Relaxed structures: Fm-3m HfO2(110) on Pbcn MgNb2O6(010)

4 cells of HfO2(110) on 1 of MgNb2O6(010), with [001] along [001]; the film is strained by −0.5% and −0.7% in the plane and +0.7% along its normal. The learned potential PET-MAD placed the film on the substrate, for up to three pairs of terminations. DFT then relaxed up to 6 Å on each side of the interface, with the rest of the substrate held and the rest of the film rigid, and the same atoms of each slab alone.

The interface (44 Hf, 14 Mg, 28 Nb and 172 O atoms), relaxed in r2SCAN+rVV10:
258
Lattice="5.0143 0 0 0 14.1566 0 0 0 53.76" pbc="T T F"
O 0.018 1.332 7.422
O 2.479 12.821 7.424
O 2.7 3.507 7.562
O 4.681 5.862 7.589
O 2.834 8.294 7.584
O 4.818 10.651 7.564
Mg 1.251 7.076 8.093
Nb 1.281 2.305 8.231
Nb 1.22 11.848 8.238
Nb 3.792 9.37 8.649
Nb 3.724 4.78 8.652
Mg 3.756 14.154 8.664
O 2.195 1.081 9.198
O 0.283 3.611 9.18
O 2.144 5.727 9.174
O 0.36 8.429 9.172
O 2.223 10.541 9.181
O 0.307 13.076 9.204
O 2.875 8.401 10.347
O 4.62 1.171 10.39
O 2.84 3.604 10.449
O 4.645 5.752 10.351
O 2.895 12.981 10.387
O 4.681 10.553 10.45
Mg 1.252 0 10.726
Nb 1.215 4.846 10.858
Nb 1.291 9.312 10.857
Nb 3.757 2.258 11.543
Nb 3.764 11.9 11.542
Mg 3.76 7.078 11.661
O 0.381 3.473 11.937
O 2.128 10.684 11.935
O 2.158 1.335 12.025
O 2.065 5.968 11.98
O 0.443 8.188 11.979
O 0.349 12.822 12.027
O 4.654 1.344 13.212
O 2.867 12.812 13.212
O 2.911 3.456 13.314
O 4.572 5.958 13.257
O 2.949 8.199 13.257
O 4.611 10.701 13.314
Mg 1.254 7.078 13.55
Nb 1.264 2.256 13.66
Nb 1.244 11.901 13.66
Nb 3.771 4.822 14.406
Nb 3.751 9.334 14.406
Mg 3.761 0 14.516
O 2.065 1.121 14.81
O 0.403 3.622 14.752
O 2.104 10.534 14.752
O 0.442 13.036 14.81
O 2.147 5.734 14.855
O 0.36 8.423 14.855
O 4.572 1.121 16.099
O 4.654 5.734 16.054
O 2.867 8.423 16.054
O 2.949 13.036 16.099
O 2.911 3.622 16.156
O 4.611 10.534 16.156
Mg 1.254 0 16.392
Nb 1.264 4.822 16.503
Nb 1.244 9.334 16.503
Nb 3.771 2.256 17.248
Nb 3.751 11.901 17.248
Mg 3.761 7.078 17.359
O 0.403 3.456 17.595
O 2.104 10.701 17.595
O 2.147 1.344 17.697
O 2.065 5.958 17.652
O 0.442 8.199 17.652
O 0.36 12.812 17.697
O 4.654 1.344 18.896
O 4.572 5.958 18.941
O 2.949 8.199 18.941
O 2.867 12.812 18.896
O 2.911 3.456 18.998
O 4.611 10.701 18.998
Mg 1.254 7.078 19.234
Nb 1.264 2.256 19.345
Nb 1.244 11.901 19.345
Nb 3.771 4.822 20.09
Nb 3.751 9.334 20.09
Mg 3.761 0 20.201
O 0.403 3.622 20.437
O 2.104 10.534 20.437
O 2.065 1.121 20.494
O 2.147 5.734 20.539
O 0.36 8.423 20.539
O 0.442 13.036 20.494
O 4.651 5.738 21.749
O 2.944 13 21.728
O 4.557 1.123 21.77
O 2.906 3.639 21.829
O 2.868 8.425 21.773
O 4.627 10.524 21.849
Mg 1.244 0.005 22.048
Nb 1.276 4.837 22.174
Nb 1.232 9.311 22.202
Nb 3.731 2.227 22.94
Nb 3.77 11.934 22.912
Mg 3.756 7.048 23.134
O 0.396 3.458 23.248
O 2.104 1.349 23.294
O 2.026 5.991 23.346
O 2.127 10.678 23.326
O 0.367 12.837 23.349
O 0.438 8.195 23.378
O 2.888 12.887 24.476
O 4.606 1.341 24.575
O 2.868 3.47 24.634
O 4.699 10.674 24.712
O 4.471 5.932 24.765
Nb 1.222 2.403 24.898
O 2.934 8.245 24.853
Mg 1.215 6.993 24.97
Nb 1.305 11.854 24.959
Nb 3.869 9.355 25.906
Mg 3.746 14.069 25.877
O 2.029 1.123 26.017
Nb 3.689 4.807 25.977
O 0.331 3.55 26.085
O 0.37 12.825 26.227
O 2.022 5.62 26.252
O 0.437 8.349 26.315
O 2.347 11.053 26.309
O 2.728 3.346 27.494
O 4.43 5.63 27.644
O 3.189 9.125 27.638
O 2.965 13.751 27.893
Hf 1.776 1.538 28.023
Hf 1.291 4.726 28.112
Hf 1.336 8.55 28.214
Hf 1.373 12.286 28.159
O 0.429 10.423 28.264
O 0.485 14.126 28.359
O 0.379 2.887 28.558
O 1.986 6.658 28.575
Hf 3.728 6.492 29.622
O 4.898 8.196 29.628
O 2.737 11.777 29.629
O 2.656 1.503 29.81
Hf 3.991 13.817 29.756
O 2.601 4.601 29.856
O 0.117 5.032 30.043
O 2.445 8.809 29.977
Hf 4.088 10.177 29.952
O 0.231 12.188 30.01
Hf 4.147 3.12 30.163
O 4.982 1.252 30.513
O 3.053 6.658 31.583
O 0.467 10.125 31.57
O 3.027 13.671 31.608
Hf 1.572 1.332 31.808
O 0.467 3.211 31.786
Hf 1.593 4.95 31.769
Hf 1.671 8.414 31.844
O 3.035 10.302 31.819
Hf 1.622 11.991 31.765
O 2.943 3.109 31.864
O 0.573 6.723 31.927
O 0.625 13.699 32.069
O 0.362 1.364 33.58
O 2.858 1.365 33.58
Hf 4.117 3.134 33.58
O 0.362 4.903 33.58
O 2.858 4.904 33.58
Hf 4.117 6.673 33.58
O 0.362 8.442 33.58
O 2.858 8.443 33.58
Hf 4.117 10.213 33.58
O 0.362 11.981 33.58
O 2.858 11.982 33.58
Hf 4.117 13.752 33.58
Hf 1.609 1.365 35.374
O 0.351 3.134 35.374
O 2.869 3.134 35.374
Hf 1.609 4.904 35.374
O 0.351 6.673 35.374
O 2.869 6.673 35.374
Hf 1.609 8.443 35.374
O 0.351 10.212 35.374
O 2.869 10.212 35.374
Hf 1.609 11.982 35.374
O 0.351 13.752 35.374
O 2.869 13.751 35.374
O 0.362 1.364 37.168
O 2.858 1.365 37.168
Hf 4.117 3.134 37.168
O 0.362 4.903 37.168
O 2.858 4.904 37.168
Hf 4.117 6.673 37.168
O 0.362 8.442 37.168
O 2.858 8.443 37.168
Hf 4.117 10.213 37.168
O 0.362 11.981 37.168
O 2.858 11.982 37.168
Hf 4.117 13.752 37.168
Hf 1.609 1.365 38.962
O 0.351 3.134 38.962
O 2.869 3.134 38.962
Hf 1.609 4.904 38.962
O 0.351 6.673 38.962
O 2.869 6.673 38.962
Hf 1.609 8.443 38.962
O 0.351 10.212 38.962
O 2.869 10.212 38.962
Hf 1.609 11.982 38.962
O 0.351 13.752 38.962
O 2.869 13.751 38.962
O 0.362 1.364 40.756
O 2.858 1.365 40.755
Hf 4.117 3.134 40.756
O 0.362 4.903 40.756
O 2.858 4.904 40.755
Hf 4.117 6.673 40.756
O 0.362 8.442 40.756
O 2.858 8.443 40.755
Hf 4.117 10.213 40.756
O 0.362 11.981 40.756
O 2.858 11.982 40.755
Hf 4.117 13.752 40.756
Hf 1.635 1.367 42.44
Hf 1.635 4.906 42.44
Hf 1.635 8.445 42.44
Hf 1.635 11.984 42.44
O 0.607 3.135 42.486
O 0.607 6.674 42.486
O 0.607 10.213 42.486
O 0.607 13.752 42.486
O 3.111 3.133 42.63
O 3.111 6.672 42.63
O 3.111 10.211 42.63
O 3.111 13.75 42.63
O 2.384 1.364 44.414
O 2.384 4.903 44.414
O 2.384 8.442 44.414
O 2.384 11.981 44.414
O 4.866 1.364 44.47
O 4.866 4.903 44.47
O 4.866 8.443 44.47
O 4.866 11.982 44.47
Hf 3.723 3.133 44.692
Hf 3.723 6.672 44.692
Hf 3.723 10.211 44.692
Hf 3.723 13.751 44.692
Hf 1.17 1.365 46.007
Hf 1.17 4.904 46.007
Hf 1.17 8.443 46.007
Hf 1.17 11.982 46.007
O 0.039 3.134 46.345
O 2.446 3.134 46.271
O 0.039 6.673 46.345
O 2.446 6.673 46.271
O 0.039 10.212 46.345
O 2.446 10.212 46.271
O 0.039 13.751 46.345
O 2.446 13.751 46.271

The strained slab of Fm-3m HfO2(110) alone (44 Hf and 88 O atoms), relaxed in r2SCAN+rVV10:
132
Lattice="5.0143 0 0 0 14.1566 0 0 0 32" pbc="T T F"
O 0.05 3.133 6.846
O 0.049 6.671 6.846
O 0.05 10.211 6.846
O 0.049 13.749 6.846
O 2.46 3.132 6.909
O 2.46 6.672 6.909
O 2.459 10.21 6.91
O 2.46 13.75 6.909
Hf 1.187 1.363 7.174
Hf 1.186 4.902 7.174
Hf 1.187 8.441 7.174
Hf 1.186 11.98 7.174
Hf 3.745 3.132 8.486
Hf 3.744 6.672 8.486
Hf 3.744 10.211 8.486
Hf 3.744 13.75 8.486
O 4.9 1.363 8.722
O 4.9 4.902 8.723
O 4.899 8.441 8.722
O 4.9 11.98 8.723
O 2.417 1.363 8.754
O 2.417 4.902 8.754
O 2.417 8.441 8.754
O 2.417 11.98 8.754
O 3.111 3.133 10.547
O 3.111 6.671 10.547
O 3.11 10.211 10.547
O 3.111 13.75 10.547
Hf 1.634 1.363 10.713
O 0.605 3.132 10.679
Hf 1.634 4.902 10.713
O 0.605 6.671 10.679
Hf 1.634 8.441 10.713
O 0.606 10.211 10.679
Hf 1.634 11.98 10.713
O 0.606 13.75 10.679
O 0.359 1.363 12.411
O 2.856 1.363 12.411
Hf 4.114 3.133 12.411
O 0.359 4.902 12.411
O 2.856 4.902 12.411
Hf 4.114 6.672 12.411
O 0.359 8.441 12.411
O 2.856 8.441 12.411
Hf 4.114 10.211 12.411
O 0.359 11.98 12.411
O 2.856 11.981 12.411
Hf 4.114 13.75 12.411
Hf 1.607 1.363 14.205
O 0.348 3.133 14.205
O 2.866 3.132 14.205
Hf 1.607 4.902 14.205
O 0.348 6.672 14.205
O 2.866 6.671 14.205
Hf 1.607 8.442 14.205
O 0.348 10.211 14.205
O 2.866 10.211 14.205
Hf 1.607 11.981 14.205
O 2.866 13.75 14.205
O 0.348 13.75 14.205
O 0.359 1.363 15.999
O 2.856 1.363 15.998
Hf 4.114 3.133 15.999
O 0.359 4.902 15.999
O 2.856 4.902 15.998
Hf 4.114 6.672 15.999
O 0.359 8.441 15.999
O 2.856 8.441 15.998
Hf 4.114 10.211 15.999
O 0.359 11.98 15.999
O 2.856 11.981 15.998
Hf 4.114 13.75 15.999
Hf 1.607 1.363 17.793
O 0.348 3.133 17.792
O 2.866 3.132 17.793
Hf 1.607 4.902 17.793
O 0.348 6.672 17.792
O 2.866 6.671 17.793
Hf 1.607 8.442 17.793
O 0.348 10.211 17.792
O 2.866 10.211 17.793
Hf 1.607 11.981 17.793
O 2.866 13.75 17.793
O 0.348 13.75 17.792
O 0.359 1.363 19.587
O 2.856 1.363 19.586
Hf 4.114 3.133 19.587
O 0.359 4.902 19.587
O 2.856 4.902 19.586
Hf 4.114 6.672 19.587
O 0.359 8.441 19.587
O 2.856 8.441 19.586
Hf 4.114 10.211 19.587
O 0.359 11.98 19.587
O 2.856 11.981 19.586
Hf 4.114 13.75 19.587
Hf 1.632 1.365 21.271
O 0.604 3.134 21.316
Hf 1.632 4.905 21.271
O 0.604 6.673 21.316
Hf 1.632 8.444 21.271
O 0.604 10.212 21.316
Hf 1.632 11.983 21.271
O 0.604 13.751 21.316
O 3.109 3.131 21.461
O 3.109 6.671 21.461
O 3.109 10.21 21.461
O 3.109 13.749 21.461
O 2.381 1.362 23.244
O 2.381 4.902 23.244
O 2.381 8.441 23.244
O 2.381 11.98 23.244
O 4.864 1.363 23.301
O 4.864 4.902 23.301
O 4.864 8.441 23.301
O 4.864 11.98 23.301
Hf 3.72 3.132 23.523
Hf 3.72 6.671 23.523
Hf 3.72 10.21 23.523
Hf 3.72 13.749 23.523
Hf 1.167 1.363 24.837
Hf 1.167 4.902 24.837
Hf 1.167 8.442 24.837
Hf 1.167 11.981 24.837
O 2.443 3.133 25.101
O 2.443 6.672 25.101
O 2.443 10.211 25.101
O 2.443 13.75 25.101
O 0.036 3.133 25.176
O 0.036 6.672 25.176
O 0.036 10.211 25.176
O 0.036 13.75 25.176
